Relaxed structures: Bi2Te3 on ZrSe3

In the stack, the two sheets are strained by up to about 3% to share a cell.

The stack (Bi22Se54Te33Zr18), relaxed in r2SCAN+rVV10:
127
Lattice="11.4281 0 0 0.4179 16.0562 0 0 0 31.3665" pbc="T T F"
Se 0.966 1.889 6.997
Se 4.777 1.888 6.997
Se 8.585 1.889 6.998
Se 1.114 4.895 7.025
Se 4.922 4.894 7.026
Se 8.731 4.895 7.024
Se 1.107 7.242 7
Se 4.916 7.241 7.001
Se 8.724 7.242 7
Se 1.251 10.244 7.025
Se 5.059 10.243 7.024
Se 8.87 10.243 7.025
Se 1.244 12.591 7
Se 5.054 12.591 6.999
Se 8.864 12.591 6.999
Se 1.39 15.598 7.021
Se 5.2 15.597 7.022
Se 9.009 15.598 7.022
Zr 2.874 0.726 8.628
Zr 6.684 0.724 8.63
Zr 10.493 0.728 8.63
Zr 3.015 6.079 8.635
Zr 6.825 6.078 8.635
Zr 10.633 6.08 8.632
Zr 3.153 11.429 8.633
Zr 6.962 11.427 8.631
Zr 10.771 11.429 8.634
Se 2.951 3.401 9.628
Se 6.758 3.4 9.628
Se 10.568 3.41 9.627
Se 3.084 8.755 9.639
Se 6.892 8.752 9.638
Se 10.704 8.755 9.638
Se 3.22 14.107 9.625
Se 7.03 14.099 9.625
Se 10.839 14.109 9.625
Se 0.973 0.734 10.609
Se 4.777 0.728 10.609
Se 8.59 0.731 10.608
Se 1.109 6.088 10.616
Se 4.92 6.081 10.615
Se 8.732 6.084 10.616
Se 1.248 11.436 10.613
Se 5.058 11.43 10.614
Se 8.864 11.433 10.615
Zr 1.05 3.418 11.604
Zr 4.86 3.402 11.608
Zr 8.665 3.412 11.607
Zr 1.181 8.766 11.621
Zr 4.985 8.753 11.621
Zr 8.797 8.759 11.617
Zr 1.311 14.12 11.604
Zr 5.121 14.101 11.601
Zr 8.932 14.109 11.605
Se 7.019 15.315 13.15
Se 10.583 2.22 13.168
Se 2.947 2.251 13.249
Se 2.968 4.598 13.199
Se 6.759 4.598 13.205
Se 10.718 7.591 13.244
Se 6.877 9.948 13.215
Se 10.69 9.939 13.241
Se 3.201 12.941 13.212
Se 10.839 12.934 13.208
Se 3.227 15.289 13.221
Se 6.772 2.249 13.261
Se 10.566 4.567 13.268
Se 3.079 7.593 13.262
Se 6.906 7.599 13.263
Se 3.087 9.941 13.252
Se 7.031 12.969 13.286
Se 10.831 15.283 13.251
Te 2.802 0.654 16.831
Te 10.1 2.112 16.839
Te 5.978 3.572 16.833
Te 1.86 5.034 16.813
Te 9.176 6.485 16.795
Te 5.066 7.954 16.803
Te 0.959 9.408 16.803
Te 8.275 10.877 16.8
Te 4.162 12.324 16.818
Te 11.474 13.796 16.839
Te 7.347 15.252 16.842
Bi 0.334 0.169 18.549
Bi 3.512 3.091 18.537
Bi 10.827 4.556 18.531
Bi 6.714 6.015 18.522
Bi 2.597 7.472 18.523
Bi 9.907 8.926 18.512
Bi 5.799 10.385 18.525
Bi 1.68 11.841 18.532
Bi 8.987 13.299 18.542
Bi 4.864 14.761 18.541
Bi 7.636 1.632 18.552
Te 5.178 1.144 20.592
Te 1.061 2.611 20.596
Te 8.372 4.069 20.594
Te 4.26 5.523 20.591
Te 11.571 6.985 20.587
Te 7.459 8.441 20.586
Te 3.343 9.896 20.583
Te 10.652 11.351 20.583
Te 6.532 12.818 20.585
Te 2.409 14.277 20.586
Te 9.719 15.739 20.589
Bi 2.728 0.66 22.647
Bi 10.038 2.119 22.646
Bi 5.92 3.578 22.642
Bi 1.803 5.036 22.64
Bi 9.113 6.494 22.642
Bi 4.995 7.951 22.64
Bi 0.878 9.411 22.642
Bi 8.188 10.872 22.642
Bi 4.071 12.332 22.646
Bi 11.381 13.793 22.645
Bi 7.264 15.255 22.645
Te 0.255 0.171 24.354
Te 7.565 1.631 24.354
Te 3.447 3.093 24.354
Te 10.758 4.552 24.353
Te 6.643 6.011 24.354
Te 2.527 7.473 24.354
Te 9.837 8.932 24.354
Te 5.718 10.393 24.352
Te 1.601 11.851 24.352
Te 8.911 13.31 24.352
Te 4.793 14.769 24.353
